Relaxed surfaces of RbAl6Si2F27 (P63/mmc)

Miller indices refer to the conventional cell with roughly a = 6.8 Å, c = 27.2 Å. A slab's termination, or an adsorbate's site, needn't be the most stable one. Unless it was free, the lattice is the bulk crystal's, which may come from another functional.

A (10-10) slab (24 Al, 108 F, 4 Rb and 8 Si atoms), relaxed in r2SCAN with the first 80 atoms held:
144
Lattice="6.7999 0 0 0 26.9571 0 0 0 31.0984" pbc="T T F"
F 0 6.739 12.192
Rb 3.4 0 12.605
Al 0 4.986 12.611
Al 0 8.492 12.611
Rb 3.4 13.479 12.605
Al 0 18.465 12.599
Al 0 21.971 12.599
F 0 20.218 13.018
F 0 3.258 13.166
F 0 10.221 13.166
F 1.285 5.316 13.826
F 5.515 5.316 13.826
F 1.285 8.163 13.826
F 5.515 8.163 13.826
F 1.262 18.13 13.839
F 5.537 18.13 13.839
F 1.262 22.305 13.839
F 5.537 22.305 13.839
F 1.221 1.317 13.863
F 5.579 1.317 13.863
F 1.221 12.161 13.863
F 5.579 12.161 13.863
Si 0 2.11 14.568
Si 0 11.368 14.568
F 3.4 18.795 15.047
F 3.4 21.641 15.047
F 3.4 4.652 15.073
F 3.4 8.827 15.073
F 3.4 14.796 15.121
F 3.4 25.64 15.121
F 1.214 3.258 15.268
F 5.586 3.258 15.268
F 1.214 10.221 15.268
F 5.586 10.221 15.268
F 1.342 20.218 15.343
F 5.457 20.218 15.343
Al 1.695 4.986 15.546
Al 5.105 4.986 15.546
Al 1.695 8.492 15.546
Al 5.105 8.492 15.546
Al 1.705 18.465 15.552
Al 5.095 18.465 15.552
Al 1.705 21.971 15.552
Al 5.095 21.971 15.552
F 2.057 6.739 15.756
F 4.742 6.739 15.756
F 2.186 16.736 15.83
F 4.614 16.736 15.83
F 2.186 23.699 15.83
F 4.614 23.699 15.83
F 0 1.317 15.978
F 0 12.161 15.978
F 0 18.13 16.025
F 0 22.305 16.025
F 0 5.316 16.051
F 0 8.163 16.051
Si 3.4 15.589 16.531
Si 3.4 24.847 16.531
F 2.179 14.796 17.236
F 4.621 14.796 17.236
F 2.179 25.64 17.236
F 4.621 25.64 17.236
F 2.138 4.652 17.26
F 4.662 4.652 17.26
F 2.138 8.827 17.26
F 4.662 8.827 17.26
F 2.115 18.795 17.272
F 4.684 18.795 17.272
F 2.115 21.641 17.272
F 4.684 21.641 17.272
F 3.4 16.736 17.932
F 3.4 23.699 17.932
F 3.4 6.739 18.081
Rb 0 0 18.494
Al 3.4 4.986 18.5
Al 3.4 8.492 18.5
Rb 0 13.479 18.494
Al 3.4 18.465 18.488
Al 3.4 21.971 18.488
F 3.4 20.218 18.906
F 1.856 22.355 7.845
F 1.856 18.035 7.852
F 6.455 18.739 9.08
F 6.456 21.66 9.083
F 6.54 14.752 9.306
F 1.775 20.203 9.319
F 6.545 25.65 9.274
Al 1.471 18.436 9.416
Al 1.469 21.977 9.415
F 4.518 20.204 9.479
F 0.988 16.703 9.918
Al 4.929 18.49 9.887
Al 4.93 21.928 9.886
F 0.987 23.703 9.906
F 5.352 16.761 10.033
F 3.242 18.119 9.967
F 3.239 22.285 9.964
F 5.349 23.648 10.015
Si 6.68 24.846 10.643
Si 6.677 15.579 10.665
F 0 4.589 11.018
F 1.118 18.772 11.239
F 1.118 21.642 11.239
F 1.115 14.77 11.345
F 1.12 25.643 11.322
F 5.476 25.591 11.444
F 5.476 14.825 11.471
F 5.364 18.846 11.518
F 5.362 21.573 11.519
F 6.725 16.743 12.064
F 6.723 23.679 12.052
F 3.388 10.232 18.89
F 3.34 3.271 18.984
F 2.188 12.195 19.495
F 4.604 12.181 19.53
F 1.997 5.369 19.561
F 4.513 1.3 19.703
F 2.082 1.386 19.655
F 2.09 8.167 19.679
F 4.662 8.166 19.691
F 4.587 5.294 19.786
F 3.385 18.001 20.055
F 3.413 22.441 20.054
Si 3.38 11.41 20.316
Si 3.313 2.128 20.445
F 6.749 8.822 20.821
F 2.145 10.312 20.966
F 4.557 10.293 20.998
F 4.474 3.241 21.114
F 2.051 3.328 21.077
F 6.739 4.649 21.074
Al 1.619 5.083 21.231
Al 1.625 8.587 21.436
Al 5.071 8.548 21.464
Al 4.986 5.004 21.618
F 1.246 6.742 21.634
F 3.362 12.31 21.631
F 5.347 6.752 21.664
F 3.216 1.3 21.799
F 3.333 8.232 21.86
F 3.195 5.295 21.963
F 1.192 8.963 23.04
F 5.504 8.975 23.056
F 5.37 4.581 23.184

A (11-20) slab (36 Al, 162 F, 6 Rb and 12 Si atoms), relaxed in r2SCAN with the first 80 atoms held:
216
Lattice="11.7777 0 0 0 26.9571 0 0 0 26.8148" pbc="T T F"
Al 2.947 4.986 11.702
Al 8.836 4.986 11.713
Al 2.947 8.492 11.702
Al 8.836 8.492 11.713
Al 2.941 18.465 11.713
Al 8.83 18.465 11.702
Al 2.941 21.971 11.713
Al 8.83 21.971 11.702
F 1.234 4.652 12.145
F 10.556 5.316 12.123
F 2.738 6.739 12.065
F 10.556 8.163 12.123
F 1.234 8.827 12.145
F 10.544 18.13 12.145
F 1.221 18.795 12.123
F 9.04 20.218 12.065
F 1.221 21.641 12.123
F 10.544 22.305 12.145
F 10.52 1.317 12.186
F 9.114 3.258 12.194
F 9.114 10.221 12.194
F 10.52 12.161 12.186
F 1.258 14.796 12.186
F 2.664 16.736 12.194
F 2.664 23.699 12.194
F 1.258 25.64 12.186
Rb 5.889 0 13.407
F 8.405 1.317 13.407
Si 9.815 2.11 13.407
F 11.216 3.258 13.407
F 3.421 4.652 13.407
Al 11.772 4.986 13.407
F 8.332 5.316 13.407
F 0.413 6.739 13.407
F 8.332 8.163 13.407
Al 11.772 8.492 13.407
F 3.421 8.827 13.407
F 11.216 10.221 13.407
Si 9.815 11.368 13.407
F 8.405 12.161 13.407
Rb 5.889 13.479 13.407
F 3.373 14.796 13.407
Si 1.963 15.589 13.407
F 0.561 16.736 13.407
F 8.357 18.13 13.407
Al 0.006 18.465 13.407
F 3.446 18.795 13.407
F 11.365 20.218 13.407
F 3.446 21.641 13.407
Al 0.006 21.971 13.407
F 8.357 22.305 13.407
F 0.561 23.699 13.407
Si 1.963 24.847 13.407
F 3.373 25.64 13.407
F 10.52 1.317 14.628
F 9.114 3.258 14.621
F 9.114 10.221 14.621
F 10.52 12.161 14.628
F 1.258 14.796 14.628
F 2.664 16.736 14.621
F 2.664 23.699 14.621
F 1.258 25.64 14.628
F 1.234 4.652 14.67
F 10.556 5.316 14.692
F 2.738 6.739 14.75
F 10.556 8.163 14.692
F 1.234 8.827 14.67
F 10.544 18.13 14.67
F 1.221 18.795 14.692
F 9.04 20.218 14.75
F 1.221 21.641 14.692
F 10.544 22.305 14.67
Al 2.947 4.986 15.113
Al 8.836 4.986 15.102
Al 2.947 8.492 15.113
Al 8.836 8.492 15.102
Al 2.941 18.465 15.102
Al 8.83 18.465 15.113
Al 2.941 21.971 15.102
Al 8.83 21.971 15.113
F 2.374 4.339 7.084
F 2.374 9.14 7.084
F 9.403 17.817 7.084
F 9.403 22.618 7.084
F 2.779 6.739 7.997
F 8.999 20.218 7.997
Al 3.102 5.025 8.371
Al 3.102 8.453 8.371
Al 8.676 18.504 8.371
Al 8.676 21.932 8.371
F 4.78 5.304 8.626
F 4.78 8.174 8.626
F 6.998 18.783 8.626
F 6.998 21.653 8.626
F 3.426 3.102 9.039
F 3.426 10.376 9.039
F 8.352 16.581 9.039
F 8.352 23.855 9.039
F 2.774 0.826 9.063
F 2.774 12.653 9.063
F 9.004 14.304 9.063
F 9.004 26.131 9.063
F 6.13 3.467 9.535
F 6.13 10.012 9.535
F 5.648 16.945 9.535
F 5.648 23.49 9.535
F 6.482 6.739 9.756
F 5.296 20.218 9.756
Rb 0 0 9.943
Rb 0 13.479 9.943
F 2.378 5.191 9.964
F 2.378 8.287 9.964
F 9.4 18.67 9.964
F 9.4 21.766 9.964
F 8.952 4.625 10.057
Al 6.032 5.022 10.086
Al 6.032 8.456 10.086
F 8.952 8.853 10.057
F 2.825 18.104 10.057
Al 5.746 18.501 10.086
Al 5.746 21.935 10.086
F 2.825 22.332 10.057
Si 3.083 1.955 10.162
Si 3.083 11.524 10.162
Si 8.694 15.433 10.162
Si 8.694 25.002 10.162
F 1.591 2.012 10.724
F 1.591 11.466 10.724
F 10.187 15.491 10.724
F 10.187 24.945 10.724
F 4.219 1.168 10.932
F 4.219 12.311 10.932
F 7.559 14.646 10.932
F 7.559 25.79 10.932
F 4.606 5.372 11.122
F 4.606 8.106 11.122
F 7.172 18.851 11.122
F 7.172 21.585 11.122
F 3.382 3.275 11.364
F 8.637 6.739 11.391
F 3.382 10.203 11.364
F 8.396 16.754 11.364
F 3.141 20.218 11.391
F 8.396 23.682 11.364
F 6.97 4.839 11.522
F 6.97 8.64 11.522
F 4.807 18.317 11.522
F 4.807 22.118 11.522
F 6.97 4.839 15.293
F 6.97 8.64 15.293
F 4.807 18.317 15.293
F 4.807 22.118 15.293
F 8.637 6.739 15.424
F 3.141 20.218 15.424
F 3.382 3.275 15.451
F 3.382 10.203 15.451
F 8.396 16.754 15.451
F 8.396 23.682 15.451
F 4.606 5.372 15.693
F 4.606 8.106 15.693
F 7.172 18.851 15.693
F 7.172 21.585 15.693
F 4.219 1.168 15.882
F 4.219 12.311 15.882
F 7.559 14.646 15.882
F 7.559 25.79 15.882
F 1.591 2.012 16.091
F 1.591 11.466 16.091
F 10.187 15.491 16.091
F 10.187 24.945 16.091
Si 3.083 1.955 16.653
Al 6.032 5.022 16.729
Al 6.032 8.456 16.729
Si 3.083 11.524 16.653
Si 8.694 15.433 16.653
Al 5.746 18.501 16.729
Al 5.746 21.935 16.729
Si 8.694 25.002 16.653
F 8.952 4.625 16.758
F 8.952 8.853 16.758
F 2.825 18.104 16.758
F 2.825 22.332 16.758
Rb 0 0 16.872
F 2.378 5.191 16.851
F 2.378 8.287 16.851
Rb 0 13.479 16.872
F 9.4 18.67 16.851
F 9.4 21.766 16.851
F 6.482 6.739 17.059
F 5.296 20.218 17.059
F 6.13 3.467 17.28
F 6.13 10.012 17.28
F 5.648 16.945 17.28
F 5.648 23.49 17.28
F 2.774 0.826 17.751
F 3.426 3.102 17.775
F 3.426 10.376 17.775
F 2.774 12.653 17.751
F 9.004 14.304 17.751
F 8.352 16.581 17.775
F 8.352 23.855 17.775
F 9.004 26.131 17.751
F 4.78 5.304 18.189
F 4.78 8.174 18.189
F 6.998 18.783 18.189
F 6.998 21.653 18.189
Al 3.102 5.025 18.443
Al 3.102 8.453 18.443
Al 8.676 18.504 18.443
Al 8.676 21.932 18.443
F 2.779 6.739 18.818
F 8.999 20.218 18.818
F 2.374 4.339 19.731
F 2.374 9.14 19.731
F 9.403 17.817 19.731
F 9.403 22.618 19.731

A (10-10) slab (24 Al, 108 F, 4 Rb and 8 Si atoms), relaxed in r2SCAN with the first 40 atoms held:
144
Lattice="6.7999 0 0 0 26.9571 0 0 0 27.6898" pbc="T T F"
Si 3.4 15.589 11.882
Si 3.4 24.847 11.882
F 2.138 4.652 12.611
F 4.662 4.652 12.611
F 2.138 8.827 12.611
F 4.662 8.827 12.611
F 2.179 14.796 12.587
F 4.621 14.796 12.587
F 2.115 18.795 12.624
F 4.684 18.795 12.624
F 2.115 21.641 12.624
F 4.684 21.641 12.624
F 2.179 25.64 12.587
F 4.621 25.64 12.587
F 3.4 16.736 13.283
F 3.4 23.699 13.283
F 3.4 6.739 13.432
Rb 0 0 13.845
Rb 0 13.479 13.845
Al 3.4 18.465 13.839
Al 3.4 21.971 13.839
Al 3.4 4.986 13.851
Al 3.4 8.492 13.851
F 3.4 20.218 14.258
F 3.4 3.258 14.406
F 3.4 10.221 14.406
F 2.179 1.317 15.103
F 4.621 1.317 15.103
F 2.115 5.316 15.066
F 4.684 5.316 15.066
F 2.115 8.163 15.066
F 4.684 8.163 15.066
F 2.179 12.161 15.103
F 4.621 12.161 15.103
F 2.138 18.13 15.079
F 4.662 18.13 15.079
F 2.138 22.305 15.079
F 4.662 22.305 15.079
Si 3.4 2.11 15.808
Si 3.4 11.368 15.808
F 0 20.167 7.073
F 0 2.03 8.529
Al 0 20.211 8.708
F 1.27 26.811 8.749
F 5.53 26.811 8.749
F 1.284 5.344 9.074
F 5.516 5.344 9.074
Si 0 0.632 9.217
F 1.188 7.795 9.242
F 5.612 7.795 9.242
F 0 11.619 9.227
F 1.209 18.85 9.167
F 5.59 18.85 9.167
F 1.213 21.544 9.152
F 5.587 21.544 9.152
Al 0 6.473 9.332
Rb 3.4 12.258 9.482
F 3.4 4.701 10.262
F 3.4 8.69 10.357
F 3.4 18.84 10.416
F 3.4 21.562 10.413
F 1.287 10.05 10.454
F 5.513 10.05 10.454
F 3.4 14.775 10.475
F 3.4 25.612 10.486
F 1.343 3.187 10.678
F 5.457 3.187 10.678
F 0 0.67 10.782
Si 0 11.388 10.845
Al 1.764 4.77 10.857
Al 5.035 4.77 10.857
Al 1.721 8.389 10.933
Al 5.079 8.389 10.933
Al 1.696 18.503 10.896
Al 5.104 18.503 10.896
Al 1.7 21.934 10.886
Al 5.1 21.934 10.886
F 0 5.49 11.058
F 1.234 12.42 11.13
F 5.566 12.42 11.13
F 2.196 16.753 11.115
F 4.604 16.753 11.115
F 1.209 20.213 11.05
F 5.591 20.213 11.05
F 2.186 23.65 11.127
F 4.614 23.65 11.127
F 2.067 6.644 11.156
F 4.732 6.644 11.156
F 0 17.981 11.248
F 0 22.427 11.228
F 0 8.066 11.416
F 0 10.763 12.345
F 0 24.241 15.345
F 0 21.545 16.274
F 0 4.503 16.441
F 0 8.948 16.462
F 2.067 20.123 16.534
F 4.732 20.123 16.534
F 2.196 3.275 16.575
F 4.604 3.275 16.575
F 1.209 6.734 16.639
F 5.591 6.734 16.639
F 2.186 10.171 16.562
F 4.614 10.171 16.562
F 0 18.969 16.632
F 1.234 25.899 16.559
F 5.566 25.899 16.559
Al 1.696 5.025 16.794
Al 5.104 5.025 16.794
Al 1.7 8.455 16.804
Al 5.1 8.455 16.804
Al 1.764 18.248 16.833
Al 5.035 18.248 16.833
Al 1.721 21.868 16.757
Al 5.079 21.868 16.757
Si 0 24.866 16.844
F 0 14.148 16.908
F 1.343 16.666 17.012
F 5.457 16.666 17.012
F 3.4 1.297 17.214
F 3.4 12.134 17.204
F 1.287 23.529 17.236
F 5.513 23.529 17.236
F 3.4 5.361 17.273
F 3.4 8.083 17.277
F 3.4 22.169 17.333
F 3.4 18.179 17.427
Rb 3.4 25.736 18.207
Al 0 19.951 18.357
F 1.188 21.273 18.448
F 5.612 21.273 18.448
F 1.209 5.371 18.523
F 5.59 5.371 18.523
F 1.213 8.066 18.538
F 5.587 8.066 18.538
Si 0 14.11 18.473
F 0 25.097 18.463
F 1.284 18.823 18.616
F 5.516 18.823 18.616
F 1.27 13.333 18.941
F 5.53 13.333 18.941
Al 0 6.733 18.981
F 0 15.509 19.16
F 0 6.689 20.617
